Relaxed structures: Nb5As4

In Nb5As4, one Nb atom in 15 (12-fold site) was replaced by V, Cr or Ta. All runs used one cell of 27 atoms, in which the atoms and the lattice relaxed.

Nb5As4 (I4/m), relaxed in BEEF-vdW (VASP):
{"group": "I4/m", "cell": {"a": 9.944, "c": 3.451}, "sites": [["As", "8h", 0.0527, 0.2835, 0], ["Nb", "2a", 0, 0, 0], ["Nb", "8h", 0.1311, 0.8058, 0.5]]}

V substituting for Nb (12-fold site) in Nb5As4 (I4/m), 1 in 15, relaxed in r2SCAN (VASP):
{"group": "I4/m", "cell": {"a": 9.844, "c": 10.412}, "sites": [["As", "8h", 0.0535, 0.2764, 0], ["As", "16i", 0.0545, 0.2812, 0.3334], ["Nb", "4e", 0, 0, 0.3342], ["Nb", "8h", 0.1305, 0.8045, 0.5], ["Nb", "16i", 0.1286, 0.8068, 0.1659], ["V", "2a", 0, 0, 0]]}

V substituting for Nb (12-fold site) in Nb5As4 (I4/m), 1 in 15, relaxed in PBEsol (VASP):
{"group": "I4/m", "cell": {"a": 9.777, "c": 10.187}, "sites": [["As", "8h", 0.0524, 0.2816, 0], ["As", "16i", 0.053, 0.2857, 0.3333], ["Nb", "4e", 0, 0, 0.3333], ["Nb", "8h", 0.1312, 0.8051, 0.5], ["Nb", "16i", 0.1296, 0.8069, 0.1659], ["V", "2a", 0, 0, 0]]}

V substituting for Nb (12-fold site) in Nb5As4 (I4/m), 1 in 15, relaxed in BEEF-vdW (VASP):
{"group": "I4/m", "cell": {"a": 9.896, "c": 10.352}, "sites": [["As", "8h", 0.0524, 0.2808, 0], ["As", "16i", 0.0532, 0.2847, 0.3333], ["Nb", "4e", 0, 0, 0.3337], ["Nb", "8h", 0.1312, 0.8053, 0.5], ["Nb", "16i", 0.1294, 0.8074, 0.1658], ["V", "2a", 0, 0, 0]]}

Cr substituting for Nb (12-fold site) in Nb5As4 (I4/m), 1 in 15, relaxed in r2SCAN (VASP):
{"group": "I4/m", "cell": {"a": 9.821, "c": 10.423}, "sites": [["As", "8h", 0.0535, 0.2764, 0], ["As", "16i", 0.0555, 0.2813, 0.3334], ["Cr", "2a", 0, 0, 0], ["Nb", "4e", 0, 0, 0.3352], ["Nb", "8h", 0.1297, 0.8041, 0.5], ["Nb", "16i", 0.1265, 0.8079, 0.1651]]}

Cr substituting for Nb (12-fold site) in Nb5As4 (I4/m), 1 in 15, relaxed in PBEsol (VASP):
{"group": "I4/m", "cell": {"a": 9.751, "c": 10.203}, "sites": [["As", "8h", 0.0522, 0.2815, 0], ["As", "16i", 0.0535, 0.2858, 0.3333], ["Cr", "2a", 0, 0, 0], ["Nb", "4e", 0, 0, 0.3339], ["Nb", "8h", 0.131, 0.8049, 0.5], ["Nb", "16i", 0.1282, 0.8078, 0.1651]]}

Cr substituting for Nb (12-fold site) in Nb5As4 (I4/m), 1 in 15, relaxed in BEEF-vdW (VASP):
{"group": "I4/m", "cell": {"a": 9.869, "c": 10.38}, "sites": [["As", "8h", 0.0521, 0.2805, 0], ["As", "16i", 0.0537, 0.2845, 0.3334], ["Cr", "2a", 0, 0, 0], ["Nb", "4e", 0, 0, 0.3345], ["Nb", "8h", 0.1309, 0.8051, 0.5], ["Nb", "16i", 0.128, 0.8084, 0.165]]}

Ta substituting for Nb (12-fold site) in Nb5As4 (I4/m), 1 in 15, relaxed in r2SCAN (VASP):
{"group": "I4/m", "cell": {"a": 9.894, "c": 10.403}, "sites": [["As", "8h", 0.0539, 0.2798, 0], ["As", "16i", 0.0537, 0.2801, 0.3333], ["Nb", "4e", 0, 0, 0.3331], ["Nb", "8h", 0.1306, 0.8052, 0.5], ["Nb", "16i", 0.1307, 0.805, 0.1667], ["Ta", "2a", 0, 0, 0]]}

Ta substituting for Nb (12-fold site) in Nb5As4 (I4/m), 1 in 15, relaxed in PBEsol (VASP):
{"group": "I4/m", "cell": {"a": 9.826, "c": 10.19}, "sites": [["As", "8h", 0.0528, 0.2844, 0], ["As", "16i", 0.0525, 0.2844, 0.3332], ["Nb", "4e", 0, 0, 0.3329], ["Nb", "8h", 0.1311, 0.8055, 0.5], ["Nb", "16i", 0.1313, 0.8052, 0.1667], ["Ta", "2a", 0, 0, 0]]}

Ta substituting for Nb (12-fold site) in Nb5As4 (I4/m), 1 in 15, relaxed in BEEF-vdW (VASP):
{"group": "I4/m", "cell": {"a": 9.945, "c": 10.352}, "sites": [["As", "8h", 0.0527, 0.2834, 0], ["As", "16i", 0.0525, 0.2835, 0.3333], ["Nb", "4e", 0, 0, 0.3329], ["Nb", "8h", 0.1311, 0.8059, 0.5], ["Nb", "16i", 0.1313, 0.8056, 0.1667], ["Ta", "2a", 0, 0, 0]]}
